Relaxed point defects in Sc4HfN4 (R-3m)

Each is one defect in a periodic cell, named by the atoms that it adds and removes. Nearby atoms may have rearranged, and its site needn't be the most stable one. Unless it was free, the lattice is the bulk crystal's, which may come from another functional.

One interstitial Cl atom (ClHf9N36Sc36), relaxed in r2SCAN with the lattice free:
82
Lattice="4.8076 8.3246 0.0001 4.8076 -8.3246 -0.0001 0 7.3996 -13.2175" pbc="T T T"
N 4.812 2.772 -11.967
N 6.411 5.549 -11.966
N 3.207 5.551 -11.968
N 1.607 8.324 -11.962
N 4.807 8.324 -11.962
N 8.015 8.323 -11.964
N 3.207 11.095 -11.961
N 6.41 11.097 -11.967
N 4.81 13.873 -11.966
Sc 4.817 0.925 -10.613
Sc 3.207 3.697 -10.61
Sc 6.413 3.692 -10.61
Sc 1.609 6.476 -10.612
Sc 4.805 6.476 -10.612
Sc 8.015 6.47 -10.616
Sc 3.207 9.248 -10.602
Sc 6.405 9.25 -10.613
Sc 4.808 12.016 -10.61
N 4.818 -0.922 -9.303
N 6.415 1.845 -9.274
N 3.207 1.873 -9.303
N 1.625 4.61 -9.304
N 4.789 4.61 -9.304
N 8.015 4.614 -9.307
N 3.207 7.4 -9.275
N 6.403 7.403 -9.302
N 4.806 10.17 -9.274
Sc 4.847 -2.803 -8.179
Sc 3.207 0.042 -8.181
Sc 6.374 5.522 -8.179
Sc 6.411 -0.004 -8.108
Sc 1.607 2.774 -8.113
Sc 4.807 2.774 -8.113
Sc 8.015 2.777 -8.105
Sc 3.207 5.544 -8.112
Sc 4.81 8.32 -8.108
Cl 3.207 -1.851 -6.615
Sc 4.847 -0.9 -5.05
Sc 3.207 1.845 -5.124
Sc 6.414 1.848 -5.116
Sc 1.604 4.626 -5.121
Sc 4.81 4.626 -5.121
Sc 3.207 7.402 -5.117
Sc 6.374 7.425 -5.05
Sc 4.807 10.173 -5.116
Sc 8.015 4.58 -5.049
N 1.608 2.777 -3.955
N 4.806 2.777 -3.955
N 3.207 5.546 -3.954
N 4.818 -2.781 -3.927
N 3.207 0.008 -3.923
N 6.433 0.012 -3.925
N 8.015 2.749 -3.926
N 6.403 5.544 -3.927
N 4.789 8.336 -3.925
Sc 4.817 -4.628 -2.617
Sc 6.417 -1.854 -2.618
Sc 3.207 -1.848 -2.613
Sc 1.606 0.93 -2.619
Sc 4.808 0.93 -2.619
Sc 8.015 0.925 -2.619
Sc 3.207 3.698 -2.627
Sc 6.405 3.696 -2.616
Sc 4.805 6.471 -2.618
N 4.812 -6.475 -1.262
N 3.207 -3.701 -1.265
N 6.414 -3.702 -1.267
N 1.604 -0.927 -1.263
N 4.81 -0.927 -1.263
N 8.015 -0.929 -1.262
N 6.41 1.85 -1.262
N 3.207 1.852 -1.269
N 4.807 4.623 -1.267
Hf 3.207 -5.551 -0.006
Hf 4.81 -2.777 -0.006
Hf 0.002 -0.001 -0.005
Hf 3.207 0.001 -0.007
Hf 6.412 -0.001 -0.005
Hf 1.606 2.773 -0.006
Hf 4.808 2.773 -0.006
Hf 3.207 5.546 -0.005
Hf 6.412 5.548 -0.006
